Relaxed structures: Fm-3m Cs2TeBr6(100) on I-4 Cu2ZnSnS4(001)

1 cell of Cs2TeBr6(100) on 2 of Cu2ZnSnS4(001), with [011] along [110]; the film is strained by −0.8% and −0.8% in the plane and +0.8% along its normal. The learned potential PET-MAD placed the film on the substrate, for up to three pairs of terminations. DFT then relaxed up to 6 Å on each side of the interface, with the rest of the substrate held and the rest of the film rigid, and the same atoms of each slab alone.

The interface (24 Br, 8 Cs, 20 Cu, 40 S, 10 Sn, 4 Te and 10 Zn atoms), relaxed in r2SCAN+rVV10:
116
Lattice="5.3958 5.3958 0 -5.3958 5.3958 0 0 0 64" pbc="T T F"
Sn -2.011 4.812 7.091
Cu -0.123 2.827 8.01
S 1.45 4.235 8.209
S 3.944 6.588 8.21
S -4.053 4.078 8.311
S -1.204 6.821 8.292
Zn 2.673 2.724 9.381
Cu 0.039 0.102 9.482
Cu -0.026 5.345 9.543
Zn 2.616 7.963 9.466
S 4.023 4.155 10.826
S -1.45 4.073 10.896
S 1.371 6.588 10.916
S -3.949 6.685 10.881
Sn 0.007 2.693 12.223
Sn -0.009 8.102 12.207
Cu -2.689 5.389 12.265
Cu 2.738 5.356 12.259
S -3.968 4.091 13.657
S 1.427 4.091 13.657
S -1.427 6.701 13.657
S 3.968 6.701 13.657
Zn 0 0 14.957
Cu -2.698 2.698 14.957
Cu 2.698 2.698 14.957
Zn 0 5.396 14.957
S 1.305 1.427 16.257
S -1.305 3.968 16.257
S 1.305 6.823 16.257
S -1.305 9.364 16.257
Cu 0 2.698 17.649
Sn -2.698 5.396 17.649
Sn 2.698 5.396 17.649
Cu 0 8.094 17.649
S -1.27 1.393 19.041
S 1.27 4.003 19.041
S -1.27 6.789 19.041
S 1.27 9.399 19.041
Cu 0 0 20.341
Zn -2.698 2.698 20.341
Zn 2.698 2.698 20.341
Cu 0 5.396 20.341
S -1.393 4.125 21.641
S 4.003 4.125 21.641
S -4.003 6.666 21.641
S 1.393 6.666 21.641
Sn 0 2.698 23.034
Cu -2.698 5.396 23.034
Cu 2.698 5.396 23.034
Sn 0 8.094 23.034
S -3.968 4.091 24.426
S 1.427 4.091 24.426
S -1.427 6.701 24.426
S 3.968 6.701 24.426
Zn 0 0 25.726
Cu -2.698 2.698 25.726
Cu 2.698 2.698 25.726
Zn 0 5.396 25.726
S 1.305 1.427 27.026
S -1.305 3.968 27.026
S 1.305 6.823 27.026
S -1.305 9.364 27.026
Sn -2.707 5.386 28.373
Sn 2.692 5.391 28.437
Cu 0.006 8.1 28.386
Cu -0.008 2.691 28.506
S -1.28 6.756 29.714
S 1.272 9.431 29.747
S -1.322 1.354 29.92
S 1.296 4.04 29.91
Zn 2.534 8.049 31.148
Zn -2.591 8.083 31.117
Cu -0.035 5.479 31.178
Cu -0.057 10.664 31.177
S 1.216 1.458 32.407
S -1.267 3.909 32.42
S 0.7 7.272 32.407
S -0.773 8.87 32.397
Cu -2.555 5.547 32.736
Sn 0.355 3.07 34.184
Br 3.776 6.439 34.806
Cs 1.057 9.134 35.231
Br 1.005 6.376 37.645
Te 3.711 6.389 37.645
Br -1.696 9.08 37.65
Br -1.659 3.715 37.686
Br -4.36 6.424 37.682
Br 3.7 6.379 40.325
Cs 1.009 3.691 40.351
Br -1.691 6.385 40.393
Cs 1.004 9.08 40.367
Br 0.993 1.004 43.104
Br -1.704 3.673 43.104
Te -1.693 6.383 43.104
Br 1.016 6.371 43.104
Br -1.682 9.092 43.105
Cs 1.006 3.689 45.843
Br -1.694 6.383 45.823
Cs 1.006 9.082 45.844
Br 3.703 6.384 45.866
Br -1.682 3.697 48.585
Br -4.38 6.371 48.584
Br 0.993 6.399 48.584
Te 3.703 6.383 48.584
Br -1.704 9.069 48.584
Cs 1.004 3.681 51.308
Br 3.702 6.382 51.303
Cs 1 9.084 51.347
Br -1.696 6.381 51.427
Br -1.692 3.668 54.072
Br -4.401 6.382 54.073
Te -1.692 6.382 54.136
Br 1.02 6.377 54.07
Br -1.694 9.092 54.074
Cs 1.002 3.681 56.46
Br -1.692 6.384 56.887

The strained slab of Fm-3m Cs2TeBr6(100) alone (24 Br, 8 Cs and 4 Te atoms), relaxed in r2SCAN+rVV10:
36
Lattice="5.3958 5.3958 0 -5.3958 5.3958 0 0 0 35.84" pbc="T T F"
Br 3.678 6.358 6.885
Cs 0.979 9.059 7.331
Te 3.68 6.361 9.64
Br -1.713 3.683 9.697
Br -4.394 6.359 9.7
Br 0.962 6.363 9.702
Br -1.719 9.039 9.703
Br 3.681 6.364 12.348
Cs 0.983 3.665 12.41
Br -1.716 6.362 12.462
Cs 0.983 9.061 12.451
Br 0.971 0.983 15.178
Br -1.727 3.653 15.178
Te -1.716 6.363 15.178
Br 0.993 6.351 15.178
Br -1.705 9.072 15.179
Cs 0.983 3.669 17.917
Br -1.717 6.363 17.897
Br 3.68 6.364 17.94
Cs 0.983 9.062 17.918
Br -1.705 3.676 20.659
Br -4.402 6.351 20.658
Br 0.97 6.379 20.659
Te 3.68 6.363 20.658
Br -1.727 9.049 20.659
Cs 0.981 3.661 23.383
Br 3.679 6.362 23.377
Cs 0.977 9.063 23.421
Br -1.719 6.361 23.501
Br -1.715 3.648 26.146
Br -4.424 6.362 26.147
Br 0.997 6.357 26.145
Br -1.717 9.071 26.148
Te -1.715 6.361 26.21
Cs 0.979 3.661 28.534
Br -1.715 6.364 28.962

The interface (24 Br, 8 Cs, 20 Cu, 40 S, 10 Sn, 4 Te and 10 Zn atoms), relaxed in r2SCAN+rVV10:
116
Lattice="5.3958 5.3958 0 -5.3958 5.3958 0 0 0 64" pbc="T T F"
Cu 2.668 2.717 7.156
Zn 0.033 10.752 7.329
S -1.291 3.991 7.716
S 1.276 6.786 7.712
S 1.306 1.464 8.111
S -1.312 9.31 8.107
Cu -0.228 2.874 9.329
Sn -2.445 5.202 9.303
Sn 2.458 5.595 9.294
Cu 0.237 7.917 9.325
S -1.304 1.371 10.7
S 1.247 4.002 10.697
S -1.238 6.794 10.703
S 1.303 9.428 10.696
Zn -2.701 2.701 12.006
Zn 2.698 2.699 11.977
Cu 0.001 5.392 12.02
Cu 5.391 5.397 11.989
S -1.393 4.125 13.296
S 4.003 4.125 13.296
S -4.003 6.666 13.296
S 1.393 6.666 13.296
Sn 0 2.698 14.689
Cu -2.698 5.396 14.689
Cu 2.698 5.396 14.689
Sn 0 8.094 14.689
S -3.968 4.091 16.081
S 1.427 4.091 16.081
S -1.427 6.701 16.081
S 3.968 6.701 16.081
Zn 0 0 17.381
Cu -2.698 2.698 17.381
Cu 2.698 2.698 17.381
Zn 0 5.396 17.381
S 1.305 1.427 18.681
S -1.305 3.968 18.681
S 1.305 6.823 18.681
S -1.305 9.364 18.681
Cu 0 2.698 20.073
Sn -2.698 5.396 20.073
Sn 2.698 5.396 20.073
Cu 0 8.094 20.073
S -1.27 1.393 21.466
S 1.27 4.003 21.466
S -1.27 6.789 21.466
S 1.27 9.399 21.466
Cu 0 0 22.765
Zn -2.698 2.698 22.765
Zn 2.698 2.698 22.765
Cu 0 5.396 22.765
S -1.393 4.125 24.065
S 4.003 4.125 24.065
S -4.003 6.666 24.065
S 1.393 6.666 24.065
Sn 0 2.698 25.458
Cu -2.698 5.396 25.458
Cu 2.698 5.396 25.458
Sn 0 8.094 25.458
S -3.968 4.091 26.85
S 1.427 4.091 26.85
S -1.427 6.701 26.85
S 3.968 6.701 26.85
Zn -5.391 5.398 28.144
Cu -2.699 8.091 28.144
Zn -0.007 5.394 28.169
Cu 2.696 8.093 28.159
S 1.248 1.483 29.433
S -1.227 9.285 29.423
S -1.355 3.999 29.481
S 1.349 6.79 29.472
Sn 2.745 5.272 30.811
Sn -2.732 5.499 30.845
Cu -0.014 2.779 30.887
Cu 0.046 8.008 30.934
S -1.263 1.334 32.223
S 1.439 3.87 32.287
S -1.477 6.941 32.31
S 1.14 9.599 32.26
Cu 0.081 5.502 32.511
Zn 2.34 7.86 32.852
Br 1.197 6.733 34.77
Cs 4.001 4.16 34.97
Br -1.24 1.599 37.541
Br -3.96 4.319 37.541
Te 1.455 7.017 37.641
Br 1.456 4.299 37.696
Br -1.26 7.016 37.695
Br 1.439 1.601 40.34
Cs -1.239 4.318 40.282
Cs 4.155 4.322 40.313
Br 1.498 7.059 40.298
Br -1.26 1.627 43.051
Te 1.45 1.611 43.051
Br -3.958 4.297 43.051
Br 1.46 4.321 43.052
Br -1.237 6.995 43.051
Br 1.449 1.611 45.77
Cs -1.248 4.313 45.79
Cs 4.148 4.311 45.791
Br 1.45 7.008 45.813
Br -1.237 1.599 48.531
Br -3.935 4.321 48.532
Br 1.438 4.297 48.531
Br -1.26 7.023 48.531
Te 1.45 7.007 48.531
Br 1.449 7.006 51.25
Cs -1.249 4.305 51.255
Cs 4.142 4.312 51.294
Br 1.446 1.609 51.373
Br -1.259 1.61 54.02
Br -3.946 4.292 54.019
Br 1.448 4.32 54.02
Br -1.234 7.001 54.017
Te 1.451 1.61 54.083
Cs -1.252 4.305 56.407
Br 1.451 1.612 56.834
